Relaxed surfaces of ZnBe2S3 (Imm2)

Miller indices refer to the conventional cell with roughly a = 10.7 Å, b = 3.6 Å, c = 5.1 Å. A slab's termination, or an adsorbate's site, needn't be the most stable one. Unless it was free, the lattice is the bulk crystal's, which may come from another functional.

A (010) slab (12 Be, 18 S and 6 Zn atoms), relaxed in r2SCAN:
36
Lattice="5.0658 0 0 0 10.6727 0 0 0 22.815" pbc="T T F"
S 3.564 0 6.78
S 3.861 3.386 6.929
S 3.861 7.286 6.929
Zn 2.811 5.336 7.302
Be 2.775 1.753 7.403
Be 2.775 8.92 7.403
Zn 4.979 0 8.612
Be 4.991 3.519 8.69
S 1.007 5.336 8.682
Be 4.991 7.154 8.69
S 1.271 1.879 8.789
S 1.271 8.793 8.789
S 3.565 0 10.499
S 3.817 3.441 10.503
Zn 2.46 5.336 10.519
S 3.817 7.232 10.503
Be 2.469 1.799 10.561
Be 2.469 8.874 10.561
Zn 4.992 0 12.296
S 1.284 1.896 12.312
Be 5.002 3.537 12.254
S 1.033 5.336 12.316
Be 5.002 7.135 12.254
S 1.284 8.777 12.312
S 3.804 3.457 14.026
S 3.804 7.216 14.026
S 3.54 0 14.133
Be 2.458 1.817 14.125
Be 2.458 8.855 14.125
Zn 2.446 5.336 14.203
Be 0.242 3.583 15.412
Be 0.242 7.089 15.412
Zn 0.278 0 15.513
S 1.328 1.95 15.886
S 1.328 8.723 15.886
S 1.031 5.336 16.035

A (100) slab (6 Be, 9 S and 3 Zn atoms), relaxed in r2SCAN with the first 6 atoms held:
18
Lattice="3.55 0 0 0 5.0658 0 0 0 28.1389" pbc="T T F"
S 0 1.067 12.306
Zn 1.775 2.533 12.306
Be 0 5.057 14.116
S 1.775 3.87 14.206
S 0 1.337 15.743
Be 1.775 2.524 15.833
S 1.775 3.483 6.84
Zn 0 4.709 7.367
Be 1.775 2.529 8.697
S 0 1.338 8.871
S 1.775 3.858 10.395
Be 0 5.056 10.51
Zn 0 5.054 17.621
S 1.775 3.583 17.653
S 0 1.33 19.542
Be 1.775 2.517 19.512
Be 0 4.75 20.741
S 1.775 3.821 21.148

A (312) slab (12 Be, 18 S and 6 Zn atoms), relaxed in r2SCAN with the first 12 atoms held:
36
Lattice="6.1679 0 0 0.0371 8.7219 0 0 0 23.1106" pbc="T T F"
S 5.238 5.19 10.538
S 2.954 2.127 10.668
Zn 5.146 2.894 10.679
Be 1.077 5.807 10.688
Be 3.092 8.714 10.657
S 1.131 7.941 10.789
S 4.216 8.085 12.322
Be 2.033 2.886 12.44
S 1.932 5.021 12.452
Zn 4.125 5.788 12.462
Be 0.056 8.701 12.472
S 0.073 2.113 12.573
S 1.19 8.092 6.819
S 4.957 5.088 7.039
S 3.103 2.205 7.165
Zn 0.829 5.962 7.419
Be 2.85 0.213 7.508
Be 4.861 3.131 7.536
S 0.089 2.27 8.742
Be 4.117 5.812 8.823
Zn 0.092 8.684 8.779
Be 2.099 2.916 8.865
S 4.043 7.957 8.883
S 2.16 5.038 9.024
S 3.158 2.258 14.122
S 0.941 7.905 14.211
Be 5.171 2.832 14.313
Be 1.03 5.782 14.288
Zn 3.129 8.686 14.302
S 5.225 4.98 14.369
Be 5.863 0.074 15.6
Be 3.92 5.959 15.618
Zn 1.746 3.109 15.678
S 5.981 2.042 16.084
S 2.059 5.293 16.052
S 4.209 7.877 16.178
